Relaxed structures: Fm-3m K2O(111) on R-3m Sb2Te3(0001)

1 cell of K2O(111) on 1 of Sb2Te3(0001), with [01-1] along [1-210]; the film is strained by −4.4% and −4.4% in the plane and +5.7% along its normal. The learned potential PET-MAD placed the film on the substrate, for up to three pairs of terminations. DFT then relaxed up to 6 Å on each side of the interface, with the rest of the substrate held and the rest of the film rigid, and the same atoms of each slab alone.

The interface (10 K, 5 O, 6 Sb and 9 Te atoms), relaxed in r2SCAN+rVV10:
30
Lattice="4.2821 0 0 -2.141 3.7084 0 0 0 64" pbc="T T F"
Te 0.005 0 7.694
Sb 2.145 1.239 9.385
Te 0.002 2.474 11.357
Sb 0 0 13.325
Te 2.141 1.236 15.026
Te 0 2.472 18.055
Sb 0 0 19.756
Te 2.141 1.236 21.73
Sb 0 2.472 23.704
Te 0 0 25.405
Te 2.141 1.236 28.434
Sb 0 2.472 30.135
Te 4.274 0.006 32.144
Sb 2.155 1.231 34.07
Te -0.019 2.486 35.79
K 0.001 0.026 38.635
O 2.142 1.265 39.88
K 0.001 2.5 40.724
K 2.143 1.283 42.64
O -0.001 2.521 43.681
K -0.002 0.05 44.627
K -0.002 2.522 46.517
O -0.003 0.051 47.506
K 2.139 1.286 48.49
K -0.002 0.05 50.38
O 2.142 1.288 51.347
K 0 2.52 52.345
K 2.143 1.289 54.226
O 0 2.523 55.2
K 0.005 0.05 56.322

The strained slab of Fm-3m K2O(111) alone (10 K and 5 O atoms), relaxed in r2SCAN+rVV10:
15
Lattice="4.2821 0 0 -2.141 3.7084 0 0 0 30.72" pbc="T T F"
K -0.004 0.055 6.582
O 2.138 1.292 7.647
K -0.004 2.528 8.63
K 2.137 1.294 10.51
O -0.003 2.531 11.491
K -0.003 0.059 12.484
K -0.003 2.531 14.374
O -0.004 0.06 15.363
K 2.138 1.295 16.346
K -0.003 0.059 18.236
O 2.14 1.297 19.203
K -0.002 2.529 20.201
K 2.142 1.298 22.083
O -0.001 2.532 23.057
K 0.004 0.059 24.179
